Relaxed structures: P41212 SiO2(001) on P-6m2 InSe(0001)

3 cells of SiO2(001) on 5 of InSe(0001), with [110] along [1-100]; the film is strained by −0.5% and −4.2% in the plane and +0.3% along its normal. The learned potential PET-MAD placed the film on the substrate, for up to three pairs of terminations. DFT then relaxed up to 6 Å on each side of the interface, with the rest of the substrate held and the rest of the film rigid, and the same atoms of each slab alone.

The interface (40 In, 66 O, 40 Se and 33 Si atoms), relaxed in r2SCAN+rVV10:
179
Lattice="0 6.9732 0 -10.0649 -3.4866 0 0 0 64" pbc="T T F"
Se -10.06 -3.48 6.835
Se -8.047 0.007 6.835
Se -4.021 0.007 6.835
Se -6.034 3.493 6.835
Se -2.008 3.493 6.835
In -10.06 -1.156 8.107
In -6.034 -1.156 8.107
In -8.047 2.331 8.107
In -4.021 2.331 8.107
In -2.008 5.817 8.107
In -6.039 -1.162 10.897
In -8.052 2.324 10.897
In -4.026 2.324 10.897
In 0 2.324 10.897
In -2.013 5.811 10.897
Se -8.052 0 12.164
Se -4.026 0 12.164
Se 0 0 12.164
Se -6.039 3.487 12.164
Se -2.013 3.487 12.164
Se -8.052 -2.324 15.286
Se -6.039 1.162 15.286
Se -2.013 1.162 15.286
Se -4.026 4.649 15.286
Se 0 4.649 15.286
In -8.052 0 16.554
In -4.026 0 16.554
In 0 0 16.554
In -6.039 3.487 16.554
In -2.013 3.487 16.554
In -8.052 0 19.342
In -4.026 0 19.342
In 0 0 19.342
In -6.039 3.487 19.342
In -2.013 3.487 19.342
Se -8.052 -2.324 20.61
Se -6.039 1.162 20.61
Se -2.013 1.162 20.61
Se -4.026 4.649 20.61
Se 0 4.649 20.61
Se -8.052 0 23.732
Se -4.026 0 23.732
Se 0 0 23.732
Se -6.039 3.487 23.732
Se -2.013 3.487 23.732
In -6.039 -1.162 24.999
In -8.052 2.324 24.999
In -4.026 2.324 24.999
In 0 2.324 24.999
In -2.013 5.811 24.999
In -6.039 -1.162 27.787
In -8.052 2.324 27.787
In -4.026 2.324 27.787
In 0 2.324 27.787
In -2.013 5.811 27.787
Se -8.052 0 29.055
Se -4.026 0 29.055
Se 0 0 29.055
Se -6.039 3.487 29.055
Se -2.013 3.487 29.055
Se -8.052 -2.324 32.176
Se -6.039 1.162 32.176
Se -2.013 1.162 32.176
Se -4.026 4.649 32.176
Se 0 4.649 32.176
In -8.076 -0.004 33.445
In -4.053 -0.025 33.358
In -6.02 3.483 33.391
In -1.994 3.506 33.383
In -10.042 -3.474 33.654
In -4.533 -0.095 36.094
In -1.903 3.578 36.12
In -8.222 -0.019 36.246
In -5.915 3.501 36.171
In -0.007 0.213 36.618
Se -2.51 1.167 36.901
Se -7.705 -2.273 37.486
Se -6.275 1.237 37.54
Se -3.849 4.651 37.534
Se -0.048 4.708 37.584
O -0.182 1.639 38.251
Si -0.98 1.648 39.616
O -2.123 2.849 39.646
O -5.243 -0.577 39.812
Si -3.308 3.91 39.75
O -1.626 0.188 39.941
O -7.979 -0.243 40.032
Si -6.465 0.329 39.966
O -4.693 3.219 40.124
O -2.961 5.104 40.733
O -6.573 1.674 40.864
O -0.01 1.911 40.893
Si -2.349 -0.456 41.225
Si -8.992 -0.465 41.286
Si -5.681 2.92 41.369
O -9.783 0.895 41.638
O -6.599 4.188 41.728
O -3.369 0.662 41.786
O -1.413 6.151 42.497
O -8.17 -0.921 42.604
O -4.853 2.562 42.706
Si -0.194 5.198 42.943
Si -6.912 -1.846 43.01
Si -3.584 1.625 43.06
O -5.676 -0.871 43.392
O -2.333 2.581 43.401
O -9.046 2.662 43.411
O -0.559 4.24 44.202
O -7.213 4.236 44.319
O -3.858 0.751 44.378
Si -4.803 -0.505 44.704
Si -8.158 2.982 44.704
Si -1.448 2.982 44.704
O -7.259 1.716 45.129
O -0.549 1.716 45.129
O -3.905 5.202 45.129
O -5.674 -0.116 46.005
O -9.029 3.371 46.005
O -2.319 3.371 46.005
Si -6.917 0.818 46.423
Si -0.207 0.818 46.423
Si -3.562 4.305 46.423
O -8.145 -0.137 46.841
O -1.435 -0.137 46.841
O -4.79 3.35 46.841
O -9.941 -1.766 47.718
O -6.586 1.72 47.718
O -3.231 5.207 47.718
Si -9.017 -0.517 48.144
Si -2.307 -0.517 48.144
Si -5.662 2.969 48.144
O -9.917 0.747 48.57
O -3.207 0.747 48.57
O -6.562 4.234 48.57
O -8.148 -0.909 49.445
O -4.793 2.578 49.445
O -1.438 6.064 49.445
Si -6.904 -1.84 49.864
Si -3.549 1.647 49.864
Si -0.194 5.133 49.864
O -5.677 -0.882 50.28
O -9.032 2.604 50.28
O -2.322 2.604 50.28
O -3.878 0.744 51.159
O -7.233 4.231 51.159
O -0.523 4.231 51.159
Si -4.803 -0.505 51.581
Si -8.158 2.982 51.581
Si -1.448 2.982 51.581
O -7.259 1.716 52.006
O -0.549 1.716 52.006
O -3.905 5.202 52.006
O -5.686 -0.137 52.885
O -9.041 3.35 52.885
O -2.331 3.35 52.885
Si -6.933 0.803 53.292
Si -0.223 0.803 53.292
Si -3.578 4.29 53.292
O -8.182 -0.139 53.684
O -1.472 -0.139 53.684
O -4.827 3.347 53.684
O -9.943 -1.802 54.6
O -6.588 1.685 54.6
O -3.233 5.171 54.6
Si -9.043 -0.53 55.002
Si -2.333 -0.53 55.002
Si -5.688 2.956 55.002
O -9.989 0.714 55.408
O -3.28 0.713 55.408
O -6.635 4.2 55.408
O -8.064 -0.84 56.252
O -4.709 2.647 56.252
O -1.354 6.133 56.252
Si -6.615 -1.507 56.399
Si -9.97 1.98 56.399
Si -3.26 1.98 56.399
O -5.423 -0.942 57.138
O -8.778 2.545 57.138
O -2.068 2.545 57.138

The strained slab of P41212 SiO2(001) alone (66 O and 33 Si atoms), relaxed in r2SCAN+rVV10:
99
Lattice="0 6.9732 0 -10.0649 -3.4866 0 0 0 33.6" pbc="T T F"
O -0.062 1.761 7.361
O -5.203 -0.197 8.702
Si -0.81 1.57 8.663
O -2.074 2.764 8.885
O -1.58 0.154 9.049
Si -6.503 0.348 9.248
O -4.689 3.273 9.292
Si -3.182 3.736 9.29
O -7.914 -0.368 9.362
O -2.995 5.15 9.907
O -6.679 1.764 10.012
O -0.022 1.798 10.122
Si -2.274 -0.414 10.352
Si -9.036 -0.573 10.524
Si -5.72 2.952 10.52
O -9.799 0.818 10.842
O -3.323 0.667 10.946
O -6.574 4.247 10.918
O -1.391 6.131 11.645
O -4.857 2.534 11.823
O -8.244 -0.977 11.891
Si -0.188 5.171 12.117
Si -6.94 -1.85 12.231
Si -3.588 1.605 12.222
O -5.707 -0.858 12.585
O -9.043 2.641 12.591
O -2.363 2.588 12.589
O -0.582 4.239 13.394
O -3.877 0.74 13.543
O -7.185 4.197 13.524
Si -4.817 -0.515 13.892
Si -8.172 2.972 13.892
Si -1.462 2.972 13.892
O -7.273 1.706 14.316
O -0.564 1.706 14.316
O -3.918 5.193 14.316
O -5.688 -0.125 15.192
O -9.043 3.361 15.192
O -2.333 3.361 15.192
Si -6.931 0.808 15.611
Si -0.221 0.808 15.611
Si -3.576 4.295 15.611
O -8.159 -0.147 16.029
O -1.449 -0.147 16.029
O -4.804 3.34 16.029
O -9.955 -1.776 16.906
O -6.6 1.711 16.906
O -3.245 5.197 16.906
Si -9.031 -0.527 17.331
Si -2.321 -0.527 17.331
Si -5.676 2.96 17.331
O -9.931 0.738 17.758
O -3.221 0.738 17.758
O -6.576 4.224 17.758
O -8.162 -0.919 18.632
O -4.807 2.568 18.632
O -1.452 6.055 18.632
Si -6.918 -1.85 19.051
Si -3.563 1.637 19.051
Si -0.208 5.124 19.051
O -5.691 -0.892 19.467
O -9.046 2.595 19.467
O -2.337 2.595 19.467
O -3.892 0.735 20.347
O -7.247 4.221 20.347
O -0.537 4.221 20.347
Si -4.817 -0.515 20.769
Si -8.172 2.972 20.769
Si -1.462 2.972 20.769
O -7.273 1.706 21.194
O -0.564 1.706 21.194
O -3.918 5.193 21.194
O -5.7 -0.146 22.072
O -9.055 3.34 22.072
O -2.345 3.34 22.072
Si -6.947 0.793 22.48
Si -0.236 0.793 22.48
Si -3.591 4.28 22.48
O -8.196 -0.149 22.871
O -1.486 -0.149 22.871
O -4.841 3.338 22.871
O -9.957 -1.811 23.788
O -6.602 1.675 23.788
O -3.247 5.162 23.788
Si -9.057 -0.54 24.19
Si -2.347 -0.54 24.19
Si -5.702 2.947 24.19
O -10.004 0.704 24.596
O -3.293 0.704 24.596
O -6.649 4.19 24.596
O -8.078 -0.85 25.44
O -4.723 2.637 25.44
O -1.368 6.124 25.44
Si -6.629 -1.516 25.586
Si -9.984 1.97 25.586
Si -3.274 1.97 25.586
O -5.437 -0.951 26.325
O -8.792 2.535 26.325
O -2.082 2.535 26.325

The interface (40 In, 66 O, 40 Se and 33 Si atoms), relaxed in r2SCAN+rVV10:
179
Lattice="0 6.9732 0 -10.0649 -3.4866 0 0 0 64.8" pbc="T T F"
Se -10.06 -3.48 6.844
Se -8.047 0.007 6.844
Se -4.021 0.007 6.844
Se -6.034 3.493 6.844
Se -2.008 3.493 6.844
In -10.06 -1.156 8.116
In -6.034 -1.156 8.116
In -8.047 2.331 8.116
In -4.021 2.331 8.116
In -2.008 5.817 8.116
In -6.039 -1.162 10.905
In -8.052 2.324 10.905
In -4.026 2.324 10.905
In 0 2.324 10.905
In -2.013 5.811 10.905
Se -8.052 0 12.173
Se -4.026 0 12.173
Se 0 0 12.173
Se -6.039 3.487 12.173
Se -2.013 3.487 12.173
Se -8.052 -2.324 15.295
Se -6.039 1.162 15.295
Se -2.013 1.162 15.295
Se -4.026 4.649 15.295
Se 0 4.649 15.295
In -8.052 0 16.563
In -4.026 0 16.563
In 0 0 16.563
In -6.039 3.487 16.563
In -2.013 3.487 16.563
In -8.052 0 19.35
In -4.026 0 19.35
In 0 0 19.35
In -6.039 3.487 19.35
In -2.013 3.487 19.35
Se -8.052 -2.324 20.619
Se -6.039 1.162 20.619
Se -2.013 1.162 20.619
Se -4.026 4.649 20.619
Se 0 4.649 20.619
Se -8.052 0 23.74
Se -4.026 0 23.74
Se 0 0 23.74
Se -6.039 3.487 23.74
Se -2.013 3.487 23.74
In -6.039 -1.162 25.008
In -8.052 2.324 25.008
In -4.026 2.324 25.008
In 0 2.324 25.008
In -2.013 5.811 25.008
In -6.039 -1.162 27.796
In -8.052 2.324 27.796
In -4.026 2.324 27.796
In 0 2.324 27.796
In -2.013 5.811 27.796
Se -8.052 0 29.064
Se -4.026 0 29.064
Se 0 0 29.064
Se -6.039 3.487 29.064
Se -2.013 3.487 29.064
Se -8.052 -2.324 32.185
Se -6.039 1.162 32.185
Se -2.013 1.162 32.185
Se -4.026 4.649 32.185
Se 0 4.649 32.185
In -8.064 0.003 33.415
In -4.046 -0.025 33.387
In -6.017 3.485 33.404
In -2.01 3.502 33.428
In -10.06 -3.479 33.637
In -4.326 0.003 36.149
In -8.088 0.043 36.169
In -5.898 3.42 36.171
In -2.032 3.513 36.209
In -0.02 0.13 36.597
Se -2.409 1.197 37.297
Se -7.733 -2.254 37.359
Se -0.031 4.576 37.509
Se -6.181 1.201 37.562
Se -3.977 4.644 37.662
O -0.06 1.008 38.624
Si -0.323 0.361 39.997
Si -3.625 3.873 40.016
O -2.24 3.22 40.145
O -1.73 -0.388 40.253
O -8.521 -0.151 40.303
O -9.221 2.695 40.296
O -5.017 3.02 40.287
Si -8.544 1.394 40.827
O -3.85 5.226 40.949
O -0.162 1.406 41.281
O -7.083 1.684 41.402
Si -2.722 -0.719 41.459
Si -9.299 -0.846 41.561
Si -5.937 2.832 41.585
O -6.727 4.196 41.948
O -3.45 0.6 42.027
O -9.792 0.765 42.012
O -1.834 5.688 42.734
O -8.438 -1.117 42.893
O -5.085 2.427 42.901
Si -7.119 -1.962 43.269
Si -3.801 1.528 43.279
Si -0.484 5.061 43.282
O -5.953 -0.943 43.697
O -2.589 2.518 43.694
O -9.399 2.614 43.72
O -0.716 4.076 44.524
O -4.105 0.635 44.6
O -7.424 4.073 44.551
Si -5.056 -0.607 44.985
Si -8.411 2.879 44.985
Si -1.701 2.879 44.985
O -7.512 1.613 45.41
O -0.802 1.613 45.41
O -4.157 5.1 45.41
O -5.926 -0.218 46.286
O -9.281 3.269 46.286
O -2.571 3.269 46.286
Si -7.169 0.715 46.705
Si -0.46 0.715 46.705
Si -3.814 4.202 46.705
O -8.398 -0.24 47.123
O -1.688 -0.24 47.123
O -5.043 3.247 47.123
O -6.838 1.618 48
O -0.129 1.618 48
O -3.484 5.104 48
Si -9.27 -0.62 48.425
Si -2.56 -0.62 48.425
Si -5.915 2.867 48.425
O -3.46 0.645 48.851
O -6.815 4.131 48.851
O -0.105 4.131 48.851
O -8.401 -1.011 49.726
O -5.046 2.475 49.726
O -1.691 5.962 49.726
Si -7.157 -1.942 50.145
Si -3.802 1.544 50.145
Si -0.447 5.031 50.145
O -5.93 -0.985 50.561
O -9.285 2.502 50.561
O -2.575 2.502 50.561
O -4.131 0.642 51.441
O -7.486 4.128 51.441
O -0.776 4.128 51.441
Si -5.056 -0.607 51.863
Si -8.411 2.879 51.863
Si -1.701 2.879 51.863
O -7.512 1.613 52.288
O -0.802 1.613 52.288
O -4.157 5.1 52.288
O -5.935 -0.232 53.165
O -9.29 3.254 53.165
O -2.58 3.254 53.165
Si -7.18 0.706 53.576
Si -0.47 0.706 53.576
Si -3.825 4.192 53.576
O -8.43 -0.218 53.995
O -1.72 -0.218 53.995
O -5.075 3.269 53.995
O -6.834 1.599 54.875
O -0.124 1.599 54.875
O -3.479 5.085 54.875
Si -9.301 -0.603 55.294
Si -2.591 -0.603 55.294
Si -5.946 2.884 55.294
O -3.5 0.665 55.705
O -6.855 4.151 55.705
O -0.145 4.151 55.705
O -8.431 -1.045 56.589
O -5.077 2.442 56.589
O -1.722 5.928 56.589
Si -7.915 -2.538 56.891
Si -4.56 0.949 56.891
Si -1.205 4.436 56.891
O -5.061 -0.073 57.88
O -8.416 3.414 57.88
O -1.706 3.414 57.88

The strained slab of P41212 SiO2(001) alone (66 O and 33 Si atoms), relaxed in r2SCAN+rVV10:
99
Lattice="0 6.9732 0 -10.0649 -3.4866 0 0 0 33.6" pbc="T T F"
O -0.174 1.168 7.141
Si -0.359 0.396 8.429
O -9.361 2.568 8.67
O -1.793 -0.321 8.86
O -8.564 -0.179 8.899
O -4.955 2.958 9.141
O -2.147 3.075 9.259
Si -3.527 3.696 9.28
Si -8.668 1.373 9.371
O -3.796 5.21 9.739
O -0.049 1.253 9.89
O -7.218 1.717 9.993
Si -9.322 -0.907 10.147
Si -2.667 -0.635 10.132
Si -6.049 2.768 10.334
O -9.841 0.742 10.613
O -3.495 0.616 10.719
O -6.739 4.182 10.66
O -1.794 5.759 11.398
O -8.468 -1.093 11.517
O -5.226 2.308 11.652
Si -0.482 5.024 11.912
Si -7.185 -1.951 11.955
Si -3.872 1.49 12.004
O -6.003 -0.942 12.381
O -2.696 2.525 12.404
O -9.395 2.555 12.386
O -0.768 4.035 13.145
O -7.5 4.084 13.236
O -4.114 0.589 13.317
Si -5.103 -0.627 13.67
Si -8.458 2.859 13.67
Si -1.748 2.859 13.67
O -7.559 1.593 14.095
O -0.849 1.593 14.095
O -4.204 5.08 14.095
O -5.973 -0.238 14.97
O -9.328 3.249 14.97
O -2.618 3.249 14.97
Si -7.216 0.696 15.389
Si -0.506 0.696 15.389
Si -3.861 4.182 15.389
O -8.444 -0.259 15.807
O -1.734 -0.259 15.807
O -5.089 3.227 15.807
O -6.885 1.598 16.684
O -0.175 1.598 16.684
O -3.53 5.085 16.684
Si -9.317 -0.64 17.11
Si -2.607 -0.64 17.11
Si -5.962 2.847 17.11
O -3.506 0.625 17.536
O -6.862 4.112 17.536
O -0.151 4.112 17.536
O -8.448 -1.031 18.411
O -5.093 2.455 18.411
O -1.738 5.942 18.411
Si -7.204 -1.962 18.83
Si -3.849 1.524 18.83
Si -0.494 5.011 18.83
O -5.977 -1.005 19.245
O -9.332 2.482 19.245
O -2.622 2.482 19.245
O -4.178 0.622 20.125
O -7.533 4.109 20.125
O -0.823 4.109 20.125
Si -5.103 -0.627 20.547
Si -8.458 2.859 20.547
Si -1.748 2.859 20.547
O -7.559 1.593 20.972
O -0.849 1.593 20.972
O -4.204 5.08 20.972
O -5.982 -0.252 21.85
O -9.337 3.234 21.85
O -2.627 3.234 21.85
Si -7.226 0.686 22.261
Si -0.516 0.686 22.261
Si -3.871 4.172 22.261
O -8.477 -0.238 22.679
O -1.767 -0.238 22.679
O -5.122 3.249 22.679
O -6.881 1.579 23.56
O -0.171 1.579 23.56
O -3.526 5.065 23.56
Si -9.347 -0.623 23.979
Si -2.638 -0.623 23.979
Si -5.992 2.864 23.979
O -3.547 0.645 24.389
O -6.902 4.131 24.389
O -0.192 4.131 24.389
O -8.478 -1.065 25.273
O -5.123 2.422 25.273
O -1.768 5.908 25.273
Si -7.962 -2.557 25.575
Si -4.607 0.929 25.575
Si -1.252 4.416 25.575
O -5.107 -0.093 26.565
O -8.463 3.394 26.565
O -1.753 3.394 26.565
